Relaxed structures from a DFT study of an O vacancy near the interface of SiO2 on 4H-SiC(1-100)

They can include metastable forms and reference structures, such as a clean host or a free molecule. Learned potentials proposed many of the starting structures, and made any amorphous part.

A periodic cell (C160H8O137Si224, charge +1, net moment 1 μB), relaxed in HSE06:
529
Lattice="12.3112 10.0772 0 -12.3112 10.0772 0 -0.1149 0.7693 25.09" pbc="T T T"
Si -4.682 5.174 0.182
Si 4.531 5.283 0.182
C -4.542 7.095 0.212
C 7.772 7.074 0.207
C -7.692 7.188 0.168
C 4.617 7.193 0.166
H -9.276 10.031 0.188
H 3.048 10.028 0.188
Si -4.683 15.251 0.188
Si 4.532 15.346 0.187
Si 1.487 5.292 0.329
C 1.502 7.183 0.254
Si 1.487 15.371 0.326
C 1.5 17.263 0.251
Si -1.553 5.145 0.36
C -1.561 7.041 0.384
Si -1.554 15.222 0.361
C -1.562 17.112 0.374
Si 3.028 2.79 1.128
C -3.156 4.548 1.131
Si -6.143 7.738 1.086
Si -9.25 7.758 1.144
Si 3.069 7.762 1.144
Si 6.174 7.773 1.065
Si 3.036 12.862 1.131
C -3.157 14.611 1.128
C -6.229 14.657 1.06
C 6.085 14.661 1.06
Si -0.011 2.649 1.171
Si -3.121 2.698 1.237
C -0.005 4.537 1.186
C 3.043 4.678 1.195
Si -3.087 7.724 1.234
Si -0.017 7.755 1.198
Si 9.222 7.758 1.208
C -9.26 9.629 1.21
C -6.136 9.63 1.215
C -3.125 9.624 1.224
C -0.061 9.636 1.211
C 3.054 9.63 1.211
C 6.176 9.656 1.173
C 9.199 9.653 1.193
Si -0.002 12.732 1.17
Si -6.202 12.788 1.173
Si -3.137 12.774 1.238
Si 6.106 12.769 1.15
C -0.004 14.614 1.186
C 3.041 14.755 1.196
Si -0.025 17.837 1.194
C -0.07 19.716 1.207
C 1.537 2.087 2.038
Si 4.604 10.281 2.034
C -7.751 12.178 2.005
C 1.536 12.164 2.039
C 4.558 12.181 2.011
C -1.563 2.083 2.08
Si -10.811 10.272 2.055
Si -7.74 10.286 2.061
Si -4.64 10.27 2.134
Si -1.56 10.264 2.116
Si 1.517 10.272 2.061
Si 7.673 10.267 2.101
Si 10.728 10.264 2.107
C -4.675 12.159 2.086
C -1.571 12.153 2.06
C 7.641 12.165 2.077
Si -6.196 5.209 2.888
Si -3.127 5.203 2.927
Si 6.116 5.222 2.886
C -6.159 7.111 2.874
C 3.061 7.138 2.928
C 6.155 7.118 2.861
Si -3.126 15.288 2.921
C -0.02 17.178 2.95
C 3.06 17.215 2.928
Si -0.023 5.198 2.958
Si 3.05 5.252 2.959
C -3.1 7.099 2.973
C -0.02 7.1 2.953
Si -0.022 15.279 2.958
Si 3.051 15.326 2.959
C -3.098 17.182 2.954
Si -1.565 2.701 3.842
Si 1.517 2.707 3.822
C -4.662 4.591 3.809
C -1.579 4.589 3.822
C 1.517 4.596 3.847
C 4.592 4.601 3.81
Si -7.707 7.746 3.8
Si -4.643 7.728 3.833
Si 1.521 7.745 3.835
Si 7.67 7.736 3.819
Si 4.61 7.753 3.792
C -10.806 9.634 3.829
C -7.711 9.638 3.821
C 1.507 9.634 3.831
C 4.601 9.641 3.811
Si -7.736 12.791 3.809
Si -4.655 12.788 3.849
Si -1.568 12.781 3.836
Si 1.52 12.785 3.823
Si 4.576 12.785 3.805
Si 7.657 12.78 3.838
C -4.662 14.671 3.805
C -1.58 14.666 3.816
C 1.516 14.673 3.847
C 4.59 14.676 3.812
Si -1.559 17.808 3.843
Si 1.516 17.823 3.833
Si -1.555 7.725 3.851
C -4.639 9.619 3.866
C -1.572 9.617 3.861
C 7.674 9.623 3.853
C 10.741 9.62 3.86
Si -0.028 0.184 4.729
C -0.024 2.081 4.712
Si -9.265 10.262 4.711
Si -6.185 10.265 4.726
Si -3.101 10.259 4.749
Si -0.022 10.262 4.73
Si 3.055 10.261 4.707
Si 6.13 10.263 4.714
Si 9.208 10.258 4.74
C -9.262 12.157 4.7
C -6.196 12.157 4.695
C -3.106 12.155 4.718
C -0.028 12.158 4.705
C 3.048 12.157 4.702
C 6.116 12.156 4.693
C 9.205 12.155 4.72
Si -4.65 5.222 5.594
Si -1.572 5.223 5.602
Si 1.508 5.226 5.622
Si 4.591 5.228 5.589
C -7.711 7.122 5.579
C -4.642 7.115 5.6
C -1.562 7.114 5.617
C 1.515 7.12 5.612
C 4.601 7.124 5.575
C 7.671 7.118 5.592
Si -4.649 15.305 5.592
Si -1.572 15.302 5.599
Si 1.508 15.303 5.622
Si 4.591 15.302 5.59
C -1.562 17.191 5.611
C 1.514 17.197 5.611
Si -0.034 2.706 6.486
C -3.105 4.594 6.483
C -0.041 4.595 6.498
C 3.055 4.596 6.495
Si -6.177 7.743 6.482
Si -3.101 7.741 6.498
Si -0.027 7.741 6.509
Si 3.062 7.741 6.487
Si 6.136 7.745 6.476
C -9.263 9.63 6.482
C -6.178 9.631 6.487
C -3.095 9.63 6.508
C -0.029 9.63 6.499
C 3.049 9.63 6.481
C 6.134 9.632 6.482
C 9.216 9.631 6.505
Si -9.267 12.783 6.474
Si -6.186 12.783 6.465
Si -3.099 12.784 6.496
Si -0.035 12.784 6.484
Si 3.044 12.782 6.473
Si 6.126 12.78 6.462
Si 9.211 12.781 6.494
C -6.188 14.669 6.464
C -3.105 14.671 6.481
C -0.042 14.673 6.496
C 3.054 14.672 6.496
C 6.122 14.668 6.466
Si -3.101 17.82 6.493
Si -0.03 17.819 6.506
Si 3.059 17.818 6.489
C -0.029 19.706 6.498
C -7.722 12.154 7.325
C 4.589 12.154 7.324
C -1.559 2.087 7.394
C 1.498 2.079 7.354
Si -10.805 10.262 7.378
Si -7.722 10.26 7.359
Si -4.638 10.264 7.376
Si -1.557 10.266 7.4
Si 1.509 10.262 7.377
Si 4.591 10.259 7.356
Si 7.673 10.263 7.372
Si 10.752 10.266 7.397
C -4.646 12.157 7.35
C -1.559 12.165 7.394
C 1.496 12.156 7.353
C 7.665 12.156 7.35
C -6.167 7.116 8.245
C 6.145 7.117 8.242
Si -6.188 15.303 8.234
Si 6.122 15.301 8.235
Si -3.101 5.227 8.264
Si -0.05 5.225 8.283
Si 3.054 5.223 8.283
C -3.1 7.12 8.269
C -0.037 7.118 8.289
C 3.063 7.117 8.269
Si -3.101 15.306 8.263
Si -0.05 15.303 8.282
Si 3.054 15.299 8.283
C -3.1 17.198 8.266
C -0.038 17.195 8.287
C 3.062 17.194 8.27
Si 1.487 2.697 9.124
C -4.655 4.595 9.092
C 1.489 4.588 9.146
Si -7.69 7.731 9.143
Si 4.623 7.732 9.141
Si 7.676 7.749 9.149
C -7.715 9.615 9.119
C -4.629 9.633 9.142
C 4.597 9.615 9.118
C 7.682 9.634 9.14
Si -7.718 12.783 9.078
Si -4.647 12.786 9.12
Si 1.486 12.774 9.123
Si 4.593 12.781 9.077
Si 7.664 12.785 9.119
C -4.654 14.672 9.091
C 1.488 14.664 9.145
Si -1.559 2.713 9.184
C -1.584 4.605 9.208
C 4.609 4.594 9.163
Si -4.636 7.748 9.152
Si -1.58 7.748 9.185
Si 1.514 7.743 9.153
C -10.81 9.629 9.153
C -1.553 9.637 9.174
C 1.501 9.629 9.152
C 10.758 9.637 9.172
Si -1.558 12.791 9.184
C -1.584 14.682 9.207
C 4.608 14.671 9.163
Si -1.581 17.825 9.183
Si 1.512 17.82 9.153
C -9.259 12.123 9.904
C -6.201 12.147 9.95
C 3.052 12.123 9.903
C 6.11 12.147 9.95
Si -9.251 10.227 10.005
Si 3.061 10.226 10.005
Si -6.182 10.265 9.989
Si -3.093 10.275 10.044
Si 6.13 10.264 9.987
Si 9.218 10.275 10.042
C -3.115 12.158 10.014
C 9.196 12.157 10.013
C -0.014 2.097 10.102
Si -0.022 10.27 10.084
C -0.014 12.174 10.102
Si -0.023 20.347 10.082
Si -4.664 5.234 10.839
Si -4.663 15.312 10.838
Si 1.48 5.235 10.913
C -7.646 7.113 10.925
C -4.631 7.134 10.931
C 1.517 7.126 10.928
C 4.666 7.114 10.924
C 7.68 7.134 10.93
Si 1.48 15.312 10.913
C 1.517 17.203 10.927
Si 4.648 5.221 10.975
Si -1.596 5.257 11.016
C -1.602 7.151 10.989
Si -1.596 15.335 11.015
Si 4.648 15.297 10.975
C -1.602 17.228 10.988
Si -9.276 12.777 11.601
Si 3.035 12.776 11.6
C 3.033 4.588 11.732
Si -6.244 12.754 11.702
Si 6.067 12.753 11.702
C 3.032 14.664 11.732
C -3.193 4.565 11.776
Si 3.111 7.696 11.768
Si -6.136 7.806 11.825
Si -0.031 7.762 11.805
Si 6.176 7.807 11.825
C -9.237 9.568 11.785
C 3.075 9.568 11.784
C -6.173 9.68 11.752
C -3.089 9.698 11.831
C 6.139 9.68 11.751
C 9.222 9.698 11.829
Si -3.102 12.764 11.786
Si 9.209 12.764 11.785
C -6.104 14.626 11.844
C -3.193 14.642 11.776
C 6.207 14.626 11.844
Si -0.032 17.839 11.803
Si 3.109 17.773 11.767
Si -0.013 2.752 11.917
C -0.047 4.649 11.921
Si -3.139 7.821 11.868
C -0.018 9.626 11.879
Si -0.013 12.829 11.918
C -0.048 14.725 11.921
Si -3.139 17.899 11.867
C -0.019 19.703 11.877
C 1.614 2.052 12.642
Si -7.72 10.281 12.64
Si 4.592 10.281 12.639
C 1.615 12.128 12.644
C -7.797 12.17 12.577
C -4.708 12.201 12.625
C 4.514 12.17 12.577
C 7.603 12.201 12.624
C -1.576 2.088 12.704
Si -10.741 10.224 12.679
Si 1.571 10.222 12.683
Si -4.663 10.335 12.661
Si 7.648 10.335 12.659
C -1.576 12.165 12.704
Si -1.549 10.294 12.786
Si 10.762 10.294 12.785
O -3.619 4.944 13.128
O -3.619 15.021 13.128
O 3.28 6.923 13.218
O 3.28 16.999 13.217
O -0.079 7.1 13.303
O -0.078 17.178 13.302
Si 2.985 5.335 13.437
Si 2.984 15.411 13.436
O -5.927 7.508 13.452
O 6.385 7.509 13.451
O -3.343 7.57 13.497
Si -5.159 14.525 13.507
Si 7.153 14.523 13.506
O -3.343 17.648 13.497
Si 0.078 5.506 13.609
Si 0.078 15.584 13.609
H -1.644 2.479 13.728
H -1.644 12.556 13.729
O 2.121 2.527 13.922
O 2.122 12.604 13.923
O -4.998 12.914 13.861
O 7.313 12.913 13.861
H -7.68 9.83 14.045
H 4.632 9.83 14.044
Si -8.551 12.858 14.11
Si 3.761 12.857 14.11
O 1.561 5.248 14.179
O -10.581 9.719 14.209
O -4.703 9.731 14.174
O 1.735 9.715 14.212
O 7.608 9.732 14.173
O 1.56 15.325 14.178
O 3.997 4.404 14.309
Si -4.656 8.105 14.323
Si 7.655 8.106 14.324
O 3.997 14.481 14.308
O -1.489 9.838 14.36
O 10.821 9.837 14.358
O -5.681 5.12 14.84
O -0.922 5.091 14.805
O -5.683 15.199 14.841
O -0.922 15.171 14.805
O -8.12 12.168 15.478
O 4.194 12.167 15.477
O 2.793 7.745 15.748
Si 1.766 9.007 15.66
O 2.794 17.827 15.734
Si 1.763 19.085 15.654
O -4.656 7.834 15.917
O 7.656 7.837 15.918
Si -1.123 9.425 15.888
Si -1.123 19.502 15.886
O 0.239 8.54 15.956
O 0.238 18.615 15.953
Si -0.967 4.689 16.37
Si -0.967 14.767 16.369
Si -6.202 15.243 16.366
Si 6.108 15.243 16.364
O -1.286 3.105 16.458
O -7.233 6.416 16.451
O 5.078 6.414 16.458
O -1.286 13.183 16.454
O -2.354 8.69 16.602
O -2.353 18.769 16.602
O -10.021 10.105 16.735
O 2.293 10.105 16.741
Si -8.323 7.533 16.819
Si 3.99 7.531 16.833
O -0.8 10.706 16.797
O 11.518 10.707 16.791
Si -8.108 12.922 16.91
Si 4.204 12.919 16.91
O -6.82 13.868 16.948
O 5.488 13.87 16.948
O 2.962 3.859 17.105
O 0.458 4.934 17.136
O -2.174 5.457 17.099
O -7.683 9.028 17.083
O 4.63 9.027 17.089
O 2.959 13.931 17.102
O 0.459 15.009 17.136
O -2.172 15.533 17.102
O -4.879 5.272 17.232
Si -3.804 8.359 17.228
Si 8.507 8.366 17.23
O -4.876 15.348 17.231
Si -0.608 2.042 17.469
Si -0.613 12.121 17.468
O 0.939 2.432 17.715
Si -8.714 10.157 17.702
Si 3.6 10.155 17.709
O 0.934 12.507 17.721
Si 1.537 3.932 17.839
Si 1.537 14.006 17.839
O -8.119 11.65 17.917
O 4.194 11.649 17.918
Si -3.515 5.538 17.998
O -4.534 9.642 17.963
O 7.782 9.648 17.965
Si -3.514 15.62 17.998
O 3.264 7.115 18.225
O 3.253 17.192 18.207
O -3.643 7.146 18.326
O -3.642 17.226 18.325
O -1.269 2.144 18.931
O -1.28 12.23 18.929
O -3.444 4.377 19.146
O -3.445 14.458 19.148
O -9.12 9.609 19.174
O 3.196 9.611 19.182
O 1.807 4.342 19.377
O 1.808 14.416 19.377
Si -8.983 8.033 19.537
Si -4.304 10.216 19.492
Si 8.01 10.215 19.5
Si 3.328 8.036 19.557
O -2.737 9.799 19.642
O 9.579 9.802 19.643
O -4.435 11.874 19.787
O 7.883 11.876 19.788
O -7.505 7.788 20.136
O 4.794 7.788 20.177
Si -3.765 13.344 20.306
Si 8.553 13.34 20.311
O -0.643 8.178 20.396
O -0.614 18.261 20.37
Si -1.033 2.178 20.531
O 2.061 7.651 20.457
O -5.312 9.334 20.474
O 7 9.326 20.466
Si -1.039 12.265 20.527
O 2.085 17.715 20.461
Si -1.653 9.406 20.765
Si -1.644 19.471 20.759
Si 1.205 4.352 20.873
Si 1.206 14.433 20.872
O 0.193 3.102 21.019
Si -6.212 8.074 21.043
O 0.184 13.19 21.018
O -2.409 2.815 21.088
O 0.4 5.756 21.064
Si 0.606 7.363 21.081
Si 6.101 8.083 21.071
O 11.523 10.741 21.059
O -0.79 10.75 21.057
O -2.42 12.887 21.09
O 0.405 15.838 21.061
Si 0.62 17.444 21.071
O -5.384 6.688 21.221
O 6.924 6.689 21.247
O -4.539 14.267 21.438
O 7.796 14.283 21.441
O 2.432 4.156 21.951
O -2.653 9.047 21.985
O 9.681 8.982 21.963
O 2.429 14.231 21.952
Si -4.528 5.67 22.16
Si -4.522 15.736 22.162
O -3.118 6.494 22.399
O -3.083 16.509 22.363
O -6.823 8.328 22.519
O 5.505 8.36 22.543
O 0.63 7.9 22.595
O 0.653 17.985 22.582
Si -2.961 7.956 23.096
O 2.948 8.966 23.134
Si -2.936 17.971 23.079
O -9.358 9.006 23.154
Si 2.744 4.514 23.497
Si 2.739 14.589 23.498
Si -7.823 8.894 23.619
Si 4.486 8.936 23.627
O -5.026 5.498 23.708
Si 1.423 8.787 23.66
O -11.538 10.311 23.706
O 0.788 10.304 23.703
O -7.265 10.468 23.721
O -5.003 15.547 23.717
Si 1.414 18.881 23.662
O 4.094 5.421 23.766
O 4.969 10.501 23.761
O 4.088 15.502 23.766
O 1.461 5.42 23.924
O 8.008 8.243 23.928
O -1.792 10.95 23.938
O 10.497 10.948 23.914
O 7.651 10.981 23.88
O 1.458 15.501 23.921
H -1.613 5.513 24.035
O -4.321 8.389 23.961
H -1.616 15.569 24.042
O -1.685 8.142 24.077
O -1.659 18.186 24.06
Si -0.327 1.041 24.582
O 2.875 3.266 24.572
Si -0.283 11.118 24.593
Si 6.178 11.199 24.571
Si 9.073 11.286 24.619
O 2.859 13.346 24.576
Si -6.226 11.196 24.677
Si -3.179 11.255 24.689
O -0.087 2.656 24.783
O -0.082 12.735 24.78
O -6.305 12.796 24.758
O 5.966 12.807 24.762
O -3.318 12.86 24.814
O 9.085 12.907 24.828
